Relaxed structures from a DFT study of these cases:
- a Si dangling bond (backed by three O) with B in place of the Si near the interface of SiO2 on Si(001)
- a Si dangling bond (backed by three O) near the interface of SiO2 on Si(001)

They can include metastable forms and reference structures, such as a clean host or a free molecule. Learned potentials proposed many of the starting structures, and made any amorphous part.

A periodic cell (BH5O86Si165, charge -2), relaxed in r2SCAN:
257
Lattice="12.1738 0 0 0 12.1738 0 -0.3008 0.1299 29.8115" pbc="T T T"
O 5.977 6.076 0.079
Si 9.351 11.253 0.118
O 3.806 1.397 0.183
Si 2.453 8.952 0.399
Si 2.258 0.932 0.544
O 10.408 10.089 0.472
Si 4.491 5.563 0.636
Si 11.726 7.682 0.618
Si 7.108 10.577 0.634
Si 5.28 1.927 0.693
Si 11.904 3.905 0.729
Si 7.458 6.624 0.675
Si 9.552 3.291 0.879
O 9.884 0.32 0.992
Si 2.316 10.986 1.672
Si 3.515 7.346 1.817
Si 6.105 0.091 1.926
Si 7.196 8.596 1.928
Si 10.906 9.429 1.92
Si 1.117 2.438 1.952
Si 8.413 4.97 2.033
Si 12.102 5.872 1.966
Si 4.819 3.744 2.063
Si 9.657 1.406 2.207
Si 4.164 11.563 3.143
Si 1.756 6.645 3.247
Si 5.321 8.011 3.237
Si 0.509 10.418 3.156
Si 2.92 3.142 3.312
Si 9.036 9.095 3.326
Si 7.807 0.694 3.428
Si 11.575 1.789 3.445
Si 6.64 4.292 3.408
Si 10.252 5.555 3.38
Si 1.122 8.55 4.539
Si 3.543 1.223 4.565
Si 5.99 6.186 4.646
Si 4.749 9.806 4.632
Si 10.881 3.682 4.694
Si 2.363 4.922 4.719
Si 8.437 10.964 4.668
Si 12.122 12.112 4.717
Si 7.205 2.486 4.788
Si 9.649 7.344 4.755
Si 1.776 0.61 6.019
Si 5.334 1.832 6.025
Si 4.198 5.53 6.041
Si 11.52 7.971 6.019
Si 2.928 9.153 5.978
Si 6.591 10.366 6.016
Si 10.259 11.556 6.048
Si 9.065 3.075 6.08
Si 0.526 4.306 6.054
Si 7.8 6.733 6.065
Si 9.667 1.228 7.399
Si 1.145 2.454 7.373
Si 4.776 3.678 7.377
Si 8.431 4.902 7.417
Si -0.072 6.138 7.393
Si 3.568 7.354 7.378
Si 7.203 8.559 7.409
Si 10.876 9.753 7.423
Si 2.356 10.965 7.376
Si 5.989 12.194 7.379
Si 7.823 0.634 8.741
Si 11.493 1.855 8.75
Si 2.959 3.074 8.743
Si 4.171 11.572 8.745
Si 6.599 4.268 8.758
Si 10.273 5.515 8.754
Si 1.752 6.726 8.751
Si 5.389 7.931 8.769
Si 9.039 9.139 8.779
Si 0.531 10.39 8.761
Si -0.075 0.049 10.126
Si 3.564 1.242 10.103
Si 7.233 2.455 10.123
Si 10.899 3.689 10.117
Si 2.371 4.897 10.119
Si 5.989 6.087 10.144
Si 9.636 7.297 10.142
Si 1.123 8.546 10.104
Si 4.785 9.762 10.122
Si 8.436 10.993 10.112
Si 1.749 0.655 11.49
Si 5.394 1.837 11.457
Si 9.062 3.094 11.474
Si 0.569 4.267 11.482
Si 4.171 5.485 11.528
Si 7.816 6.664 11.521
Si 11.478 7.915 11.463
Si 2.953 9.133 11.455
Si 6.608 10.389 11.471
Si 10.259 11.619 11.466
Si 9.681 1.291 12.836
Si -0.034 6.093 12.821
Si 7.186 8.537 12.793
Si 10.831 9.755 12.776
Si 2.337 10.958 12.781
Si 5.999 12.216 12.84
Si 1.189 2.474 12.904
Si 4.81 3.628 12.855
Si 8.453 4.852 12.937
Si 3.536 7.336 12.86
Si 8.989 9.183 14.133
Si 0.498 10.315 14.099
Si 7.83 0.734 14.186
Si 11.501 1.89 14.234
Si 10.365 5.497 14.217
Si 5.376 7.966 14.179
Si 4.145 11.547 14.154
Si 3.059 2.99 14.301
Si 6.58 4.205 14.295
Si 1.739 6.684 14.262
Si -0.103 12.137 15.434
Si 5.988 6.149 15.501
Si 9.722 7.393 15.458
Si 8.371 11.047 15.454
Si 2.512 4.876 15.602
Si 1.053 8.539 15.565
Si 4.774 9.768 15.569
Si 3.589 1.092 15.667
Si 10.937 3.695 15.667
Si 7.15 2.368 15.782
Si 7.948 6.572 16.673
Si 10.278 11.422 16.737
Si 1.765 0.084 16.826
Si 2.826 9.351 16.829
Si 6.443 10.904 16.792
Si 8.892 3.539 16.902
Si 0.714 4.292 16.945
Si 11.257 8.462 16.894
Si 5.54 1.004 17.048
Si 4.312 5.554 17.016
O 8.302 5.052 17.177
O 10.74 9.951 17.305
O 2.322 10.811 17.369
O 0.444 5.749 17.632
H 4.804 4.351 17.756
H 10.03 0.136 17.906
O 7.841 7.587 17.956
O 1.231 0.74 18.229
O 1.111 3.338 18.225
O 3.051 8.408 18.172
O 6.895 10.136 18.196
O 11.373 7.83 18.405
O 9.229 3.093 18.456
Si 4.129 7.283 18.639
Si 11.739 6.333 18.844
Si 7.015 8.653 18.829
O 10.402 5.455 19.003
O 5.519 8.061 18.985
Si 1.593 2.054 19.074
Si 4.624 1.27 19.275
O 3.199 2.082 19.317
Si 9.665 4.155 19.602
O 4.416 11.935 19.941
O 3.684 6.688 20.114
O 0.436 6.33 20.19
O 7.811 8.8 20.234
O 5.62 2.098 20.268
O 8.397 4.693 20.429
O 0.777 1.982 20.477
O 10.726 3.412 20.539
O 6.061 5.788 20.822
O 8.042 1.524 21.103
H 2.364 8.031 21.07
O 8.681 11.164 21.114
O 10.603 0.857 21.161
Si 11.529 2.198 21.201
B 4.098 11.546 21.217
Si 4.665 6.392 21.381
Si 7.272 4.988 21.522
Si 8.113 9.706 21.534
Si 6.594 2.075 21.553
O 4.273 10.25 21.625
Si 9.114 0.443 21.654
Si 0.542 6.937 21.673
O 1.74 8.013 21.803
O 3.6 0.294 22.107
O 6.74 3.579 22.122
O 11.324 7.658 22.055
O 4.963 7.778 22.153
O 3.993 5.266 22.33
O 6.727 9.825 22.35
O 9.21 9.062 22.514
Si 5.208 9.321 22.563
O 5.971 1.151 22.745
O 11.768 2.654 22.738
O 0.753 5.668 22.654
O 7.788 5.898 22.762
O 3.891 2.677 23.138
Si 4.409 1.15 23.213
O 9.96 4.591 23.207
Si 10.399 8.255 23.22
O 9.022 0.502 23.271
Si 3.86 4.227 23.565
Si 10.979 3.517 23.858
Si 8.954 5.678 23.864
O 9.749 7.06 24.112
Si 1.06 5.294 24.186
O 11.296 9.171 24.217
O 4.942 9.46 24.167
O 2.433 4.47 24.27
O 11.298 0.255 24.455
Si 9.838 0.929 24.59
O 4.244 0.468 24.677
O 10.06 2.524 24.738
O 5.021 4.505 24.668
O -0.114 4.321 24.754
O 1.14 6.656 25.034
O 1.695 12.007 24.95
O 4.811 7.06 25.073
O 8.37 5.131 25.257
Si 5.418 8.523 25.41
O 7.047 8.52 25.557
Si 0.221 12.174 25.601
Si 3.084 0.111 25.753
Si 4.928 5.637 25.829
Si 11.172 9.394 25.828
O 9.067 0.436 25.895
O 9.576 9.441 26.073
O -0.248 10.766 26.294
Si 1.108 7.382 26.477
O 2.248 8.532 26.48
O 0.317 1.336 26.552
O 11.853 8.144 26.62
Si 8.057 9.271 26.594
O 2.909 1.402 26.722
Si 7.726 5.084 26.736
O 3.644 5.3 26.727
O 6.259 5.762 26.724
O 3.31 11.007 26.708
O 4.804 8.967 26.845
O 7.439 10.757 26.793
O 7.422 3.561 27.161
Si 3.315 9.48 27.244
Si 8.265 12.095 27.181
Si 1.559 1.941 27.456
O 1.757 3.564 27.588
O 1.367 6.22 27.593
O 7.255 1.045 27.726
O 8.712 5.876 27.748
Si 2.473 5.026 27.803
O 8.149 8.459 27.982
Si 7.264 2.522 28.389
O 9.305 11.722 28.355
Si 8.726 7.157 28.787
O 3.013 9.381 28.826
O 1.265 1.224 28.874
H -0.166 4.261 29.128
O 5.87 2.609 29.217
O 3.176 5.167 29.248
H 6.036 10.501 29.187
O 8.545 2.808 29.319
O 10.262 7.438 29.289
O 0.661 8.461 29.776

A periodic cell (BH5O86Si165), relaxed in r2SCAN:
257
Lattice="12.1738 0 0 0 12.1738 0 -0.3008 0.1299 29.8115" pbc="T T T"
O 5.984 6.074 0.1
Si 9.363 11.251 0.112
O 3.82 1.389 0.212
Si 2.47 8.951 0.395
Si 2.268 0.929 0.538
O 10.422 10.092 0.48
Si 4.494 5.555 0.632
Si 11.732 7.68 0.624
Si 7.119 10.567 0.63
Si 5.297 1.924 0.699
Si 11.916 3.908 0.73
Si 7.47 6.624 0.669
Si 9.566 3.287 0.889
O 9.881 0.309 1.009
Si 2.329 10.983 1.676
Si 3.524 7.341 1.819
Si 6.119 0.081 1.925
Si 7.21 8.591 1.935
Si 10.914 9.431 1.922
Si 1.121 2.434 1.951
Si 8.421 4.969 2.032
Si 12.107 5.871 1.977
Si 4.827 3.74 2.068
Si 9.665 1.398 2.216
Si 4.178 11.56 3.146
Si 5.33 8.008 3.241
Si 0.522 10.415 3.163
Si 2.925 3.141 3.316
Si 1.77 6.641 3.256
Si 9.047 9.092 3.333
Si 7.811 0.688 3.435
Si 11.586 1.781 3.449
Si 6.649 4.286 3.409
Si 10.255 5.555 3.385
Si 1.129 8.547 4.544
Si 3.549 1.219 4.564
Si 5.997 6.178 4.644
Si 4.755 9.803 4.63
Si 10.881 3.678 4.694
Si 2.368 4.918 4.723
Si 8.447 10.96 4.672
Si -0.045 12.107 4.723
Si 7.208 2.482 4.788
Si 9.657 7.341 4.762
Si 1.783 0.606 6.02
Si 5.335 1.832 6.022
Si 0.525 4.304 6.05
Si 4.205 5.527 6.042
Si 11.526 7.968 6.023
Si 2.933 9.153 5.976
Si 6.598 10.366 6.014
Si 9.068 3.07 6.08
Si 7.805 6.733 6.063
Si 10.265 11.553 6.05
Si 9.671 1.226 7.401
Si 1.145 2.451 7.372
Si 4.778 3.673 7.385
Si 8.431 4.899 7.417
Si -0.071 6.132 7.397
Si 3.57 7.35 7.384
Si 7.207 8.556 7.414
Si 10.88 9.751 7.424
Si 2.358 10.962 7.386
Si 5.987 12.192 7.382
Si 7.824 0.633 8.738
Si 11.496 1.852 8.749
Si 2.958 3.073 8.745
Si 6.602 4.266 8.763
Si 10.272 5.516 8.755
Si 1.756 6.721 8.755
Si 5.391 7.933 8.775
Si 9.043 9.139 8.78
Si 0.531 10.388 8.765
Si 4.173 11.568 8.752
Si -0.077 0.048 10.125
Si 3.562 1.24 10.098
Si 7.233 2.452 10.12
Si 10.898 3.686 10.115
Si 2.372 4.892 10.12
Si 5.988 6.085 10.141
Si 9.636 7.297 10.143
Si 1.123 8.543 10.102
Si 4.785 9.761 10.124
Si 8.433 10.993 10.108
Si 1.746 0.654 11.489
Si 5.393 1.837 11.454
Si 9.062 3.095 11.476
Si 0.568 4.268 11.483
Si 4.171 5.485 11.529
Si 7.816 6.667 11.521
Si 11.477 7.916 11.466
Si 2.949 9.132 11.453
Si 6.608 10.39 11.472
Si 10.255 11.622 11.466
Si 9.676 1.292 12.838
Si -0.037 6.091 12.822
Si 7.186 8.539 12.797
Si 10.828 9.758 12.774
Si 2.334 10.957 12.78
Si 5.992 12.216 12.842
Si 1.187 2.473 12.904
Si 4.809 3.627 12.861
Si 8.447 4.85 12.937
Si 3.531 7.338 12.861
Si 8.989 9.186 14.129
Si 0.496 10.317 14.093
Si 7.822 0.739 14.18
Si 11.495 1.896 14.227
Si 10.359 5.496 14.21
Si 5.372 7.967 14.176
Si 4.138 11.547 14.153
Si 3.055 2.996 14.299
Si 6.579 4.207 14.299
Si 1.736 6.687 14.258
Si 8.365 11.052 15.448
Si -0.106 12.14 15.427
Si 5.979 6.152 15.501
Si 9.717 7.392 15.451
Si 2.508 4.879 15.603
Si 1.048 8.54 15.562
Si 4.771 9.768 15.563
Si 3.587 1.091 15.662
Si 10.932 3.697 15.67
Si 7.141 2.372 15.784
Si 7.942 6.581 16.671
Si 10.275 11.427 16.733
Si 1.76 0.092 16.826
Si 2.823 9.347 16.828
Si 6.44 10.905 16.793
Si 8.887 3.54 16.911
Si 11.252 8.454 16.895
Si 0.711 4.301 16.954
Si 4.305 5.558 17.02
Si 5.529 1.01 17.053
O 8.294 5.054 17.146
O 10.732 9.948 17.273
O 2.321 10.815 17.341
O 0.44 5.763 17.622
H 4.791 4.335 17.728
H 10.03 0.143 17.9
O 7.843 7.601 17.942
O 1.228 0.746 18.222
O 1.11 3.335 18.214
O 3.048 8.402 18.162
O 6.894 10.141 18.187
O 11.362 7.83 18.401
O 9.217 3.099 18.457
Si 4.129 7.285 18.65
Si 11.736 6.334 18.849
Si 7.017 8.659 18.834
O 10.402 5.447 18.983
O 5.519 8.067 18.964
Si 1.592 2.056 19.079
Si 4.621 1.268 19.293
O 3.201 2.085 19.3
Si 9.666 4.156 19.611
O 4.406 11.931 19.936
O 3.689 6.688 20.116
O 0.436 6.333 20.188
O 7.812 8.807 20.231
O 5.625 2.095 20.265
O 8.402 4.703 20.43
O 0.78 1.983 20.475
O 10.737 3.411 20.528
O 6.065 5.794 20.82
O 8.047 1.527 21.099
H 2.366 8.047 21.08
O 8.68 11.166 21.111
O 10.605 0.856 21.155
Si 11.53 2.196 21.205
B 4.098 11.543 21.221
Si 4.67 6.39 21.39
Si 7.274 4.993 21.526
Si 8.117 9.709 21.54
Si 6.601 2.075 21.556
O 4.279 10.249 21.626
Si 9.116 0.444 21.655
Si 0.545 6.938 21.677
O 1.734 8.021 21.804
O 3.607 0.297 22.105
O 6.74 3.582 22.117
O 11.323 7.648 22.055
O 4.961 7.78 22.154
O 4 5.261 22.333
O 6.731 9.821 22.352
O 9.217 9.063 22.511
Si 5.211 9.32 22.57
O 5.977 1.15 22.744
O 11.768 2.655 22.738
O 0.767 5.667 22.652
O 7.788 5.899 22.767
O 3.897 2.675 23.141
Si 4.415 1.15 23.217
O 9.964 4.593 23.205
Si 10.403 8.254 23.222
O 9.026 0.506 23.271
Si 3.867 4.225 23.571
Si 10.982 3.519 23.859
Si 8.959 5.68 23.865
O 9.749 7.063 24.116
Si 1.067 5.293 24.186
O 11.302 9.167 24.219
O 4.949 9.458 24.174
O 2.441 4.471 24.279
O 11.298 0.254 24.461
Si 9.84 0.934 24.591
O 4.251 0.466 24.679
O 10.064 2.527 24.741
O 5.028 4.502 24.674
O -0.108 4.323 24.753
O 1.147 6.654 25.037
O 1.7 12.011 24.953
O 4.82 7.057 25.086
O 8.38 5.129 25.26
Si 5.425 8.521 25.417
O 7.054 8.517 25.569
Si 0.224 12.171 25.602
Si 3.089 0.112 25.753
Si 4.938 5.632 25.835
Si 11.18 9.392 25.829
O 9.064 0.444 25.897
O 9.585 9.444 26.08
O -0.24 10.763 26.297
Si 1.112 7.38 26.477
O 2.252 8.53 26.491
O 0.319 1.331 26.561
O 11.857 8.142 26.628
Si 8.066 9.272 26.596
O 2.916 1.402 26.727
Si 7.738 5.08 26.736
O 3.658 5.293 26.742
O 6.268 5.75 26.736
O 3.312 11.01 26.717
O 7.446 10.755 26.81
O 4.811 8.969 26.852
O 7.447 3.557 27.176
Si 3.321 9.482 27.24
Si 8.273 12.095 27.181
Si 1.563 1.94 27.451
O 1.757 3.562 27.602
O 1.375 6.221 27.601
O 7.267 1.038 27.754
Si 2.476 5.023 27.802
O 8.723 5.872 27.756
O 8.164 8.465 27.993
Si 7.284 2.52 28.397
O 9.319 11.725 28.358
Si 8.736 7.157 28.779
O 3.023 9.383 28.832
O 1.276 1.226 28.88
H -0.155 4.273 29.133
O 5.894 2.615 29.241
H 6.031 10.478 29.198
O 8.563 2.802 29.338
O 3.174 5.16 29.26
O 10.267 7.43 29.31
O 0.672 8.46 29.806

A periodic cell (BH5O86Si165), relaxed in r2SCAN:
257
Lattice="12.1738 0 0 0 12.1738 0 -0.3008 0.1299 29.8115" pbc="T T T"
O 5.981 6.075 0.098
Si 9.36 11.251 0.111
O 3.817 1.39 0.211
Si 2.467 8.951 0.393
Si 2.265 0.929 0.537
O 10.42 10.092 0.478
Si 4.492 5.556 0.63
Si 11.729 7.68 0.622
Si 7.116 10.567 0.629
Si 5.295 1.925 0.697
Si 11.913 3.908 0.729
Si 7.468 6.625 0.668
Si 9.564 3.288 0.887
O 9.879 0.309 1.008
Si 2.326 10.983 1.673
Si 3.521 7.341 1.817
Si 6.117 0.081 1.923
Si 1.118 2.435 1.95
Si 7.206 8.591 1.933
Si 10.911 9.431 1.921
Si 8.418 4.97 2.03
Si 12.104 5.871 1.975
Si 4.824 3.74 2.066
Si 9.662 1.398 2.215
Si 4.175 11.56 3.144
Si 5.327 8.009 3.239
Si 0.519 10.415 3.16
Si 2.922 3.142 3.314
Si 1.767 6.641 3.254
Si 9.044 9.092 3.331
Si 7.808 0.689 3.433
Si 11.583 1.782 3.448
Si 6.647 4.286 3.406
Si 10.252 5.555 3.383
Si 1.127 8.548 4.542
Si 3.546 1.219 4.561
Si 5.994 6.179 4.642
Si 4.752 9.803 4.628
Si 10.878 3.679 4.693
Si 2.365 4.918 4.721
Si 8.444 10.961 4.67
Si -0.048 12.107 4.721
Si 7.205 2.482 4.786
Si 9.654 7.341 4.76
Si 1.78 0.607 6.018
Si 5.332 1.833 6.02
Si 0.522 4.304 6.048
Si 4.202 5.528 6.04
Si 11.524 7.968 6.021
Si 2.93 9.154 5.974
Si 6.595 10.366 6.012
Si 10.262 11.553 6.048
Si 9.065 3.071 6.078
Si 7.802 6.734 6.061
Si 9.668 1.226 7.399
Si 1.142 2.451 7.369
Si 4.775 3.674 7.383
Si 8.428 4.899 7.415
Si -0.074 6.132 7.394
Si 3.567 7.351 7.382
Si 7.204 8.557 7.412
Si 10.877 9.752 7.422
Si 2.355 10.963 7.383
Si 5.984 12.192 7.38
Si 7.821 0.634 8.736
Si 11.493 1.852 8.746
Si 2.955 3.073 8.742
Si 4.17 11.569 8.75
Si 6.599 4.267 8.761
Si 10.269 5.516 8.753
Si 1.753 6.721 8.753
Si 5.388 7.934 8.773
Si 9.04 9.14 8.777
Si 0.528 10.389 8.762
Si -0.08 0.048 10.123
Si 3.559 1.241 10.096
Si 7.231 2.453 10.118
Si 10.896 3.686 10.112
Si 2.37 4.892 10.117
Si 5.986 6.086 10.138
Si 9.633 7.297 10.141
Si 1.121 8.543 10.099
Si 4.782 9.761 10.122
Si 8.43 10.994 10.106
Si 1.743 0.654 11.486
Si 5.389 1.837 11.452
Si 9.06 3.095 11.473
Si 0.566 4.268 11.479
Si 4.169 5.485 11.527
Si 7.813 6.667 11.519
Si 11.474 7.917 11.463
Si 2.946 9.132 11.45
Si 6.606 10.391 11.47
Si 10.252 11.623 11.464
Si 9.673 1.293 12.837
Si -0.04 6.092 12.818
Si 7.183 8.54 12.794
Si 10.825 9.759 12.771
Si 2.331 10.957 12.778
Si 5.989 12.218 12.841
Si 1.184 2.473 12.901
Si 4.807 3.627 12.859
Si 8.446 4.85 12.933
Si 3.529 7.338 12.858
Si 8.986 9.187 14.126
Si 0.493 10.318 14.091
Si 7.82 0.741 14.18
Si 11.493 1.897 14.225
Si 10.357 5.497 14.206
Si 5.37 7.967 14.173
Si 4.136 11.547 14.151
Si 3.051 2.995 14.297
Si 6.578 4.206 14.296
Si 1.733 6.687 14.254
Si 9.716 7.393 15.446
Si 8.362 11.052 15.445
Si -0.108 12.142 15.424
Si 5.979 6.151 15.495
Si 2.505 4.879 15.6
Si 1.046 8.54 15.558
Si 4.768 9.768 15.562
Si 3.585 1.092 15.661
Si 10.932 3.7 15.668
Si 7.142 2.374 15.785
Si 7.94 6.583 16.666
Si 10.273 11.428 16.729
Si 1.757 0.092 16.824
Si 2.82 9.346 16.827
Si 6.437 10.907 16.791
Si 8.889 3.544 16.911
Si 11.25 8.455 16.89
Si 0.71 4.303 16.955
Si 4.303 5.56 17.011
Si 5.527 1.012 17.052
O 8.298 5.059 17.148
O 10.731 9.949 17.267
O 2.317 10.814 17.34
O 0.442 5.764 17.627
H 4.786 4.336 17.722
H 10.028 0.142 17.897
O 7.839 7.606 17.934
O 1.225 0.745 18.22
O 1.108 3.335 18.214
O 3.043 8.404 18.163
O 6.889 10.144 18.186
O 11.361 7.834 18.396
O 9.226 3.107 18.456
Si 4.125 7.282 18.644
Si 7.011 8.66 18.829
Si 11.743 6.343 18.854
O 10.413 5.454 19.004
O 5.514 8.068 18.957
Si 1.589 2.055 19.078
Si 4.62 1.269 19.292
O 3.198 2.082 19.301
Si 9.668 4.161 19.616
O 4.407 11.931 19.937
O 3.689 6.667 20.098
O 0.458 6.368 20.185
O 7.808 8.804 20.225
O 5.624 2.096 20.265
O 8.398 4.705 20.428
O 0.776 1.982 20.474
O 10.731 3.409 20.536
O 6.059 5.79 20.822
O 8.044 1.523 21.097
H 2.263 8.244 21.1
O 8.678 11.162 21.108
O 10.603 0.852 21.155
Si 11.527 2.193 21.208
B 4.095 11.541 21.22
Si 4.657 6.386 21.382
Si 7.27 4.994 21.526
Si 8.111 9.706 21.535
Si 6.6 2.075 21.555
O 4.264 10.242 21.619
Si 9.113 0.44 21.653
Si 0.551 6.938 21.688
O 1.769 7.981 21.88
O 11.322 7.652 22.046
O 3.607 0.291 22.108
O 6.743 3.58 22.118
O 4.955 7.776 22.145
O 3.99 5.258 22.329
O 6.721 9.822 22.341
O 9.209 9.058 22.507
Si 5.203 9.315 22.561
O 5.975 1.15 22.743
O 11.766 2.65 22.741
O 0.749 5.66 22.656
O 7.788 5.899 22.766
O 3.892 2.673 23.139
Si 4.413 1.149 23.217
O 9.961 4.589 23.204
Si 10.4 8.253 23.216
O 9.022 0.5 23.27
Si 3.86 4.223 23.568
Si 10.977 3.515 23.86
Si 8.958 5.678 23.862
O 9.753 7.06 24.111
Si 1.06 5.287 24.189
O 11.297 9.169 24.213
O 4.944 9.454 24.166
O 2.434 4.465 24.277
O 11.295 0.254 24.459
Si 9.836 0.93 24.589
O 4.249 0.465 24.68
O 10.056 2.524 24.739
O 5.021 4.5 24.671
O -0.114 4.316 24.757
O 1.141 6.649 25.037
O 1.697 12.012 24.951
O 4.818 7.056 25.082
O 8.379 5.13 25.259
Si 5.421 8.52 25.411
O 7.049 8.518 25.564
Si 0.221 12.172 25.601
Si 3.086 0.113 25.753
Si 4.934 5.631 25.832
Si 11.176 9.392 25.824
O 9.06 0.44 25.895
O 9.58 9.444 26.075
O -0.243 10.763 26.294
Si 1.107 7.38 26.475
O 2.247 8.53 26.488
O 0.316 1.331 26.56
O 11.853 8.142 26.623
Si 8.062 9.271 26.593
O 2.913 1.403 26.727
Si 7.735 5.08 26.733
O 3.654 5.295 26.74
O 6.264 5.748 26.732
O 3.306 11.011 26.717
O 4.806 8.97 26.846
O 7.442 10.755 26.81
O 7.446 3.556 27.173
Si 3.317 9.481 27.237
Si 8.269 12.094 27.181
Si 1.56 1.942 27.45
O 1.754 3.563 27.6
O 1.371 6.223 27.601
O 7.264 1.038 27.753
Si 2.473 5.025 27.8
O 8.718 5.871 27.755
O 8.161 8.464 27.989
Si 7.281 2.52 28.395
O 9.316 11.725 28.357
Si 8.733 7.157 28.777
O 3.02 9.381 28.829
O 1.273 1.228 28.879
H -0.158 4.274 29.131
O 5.891 2.616 29.239
H 6.029 10.479 29.197
O 8.56 2.802 29.337
O 3.171 5.161 29.259
O 10.264 7.43 29.308
O 0.668 8.461 29.805
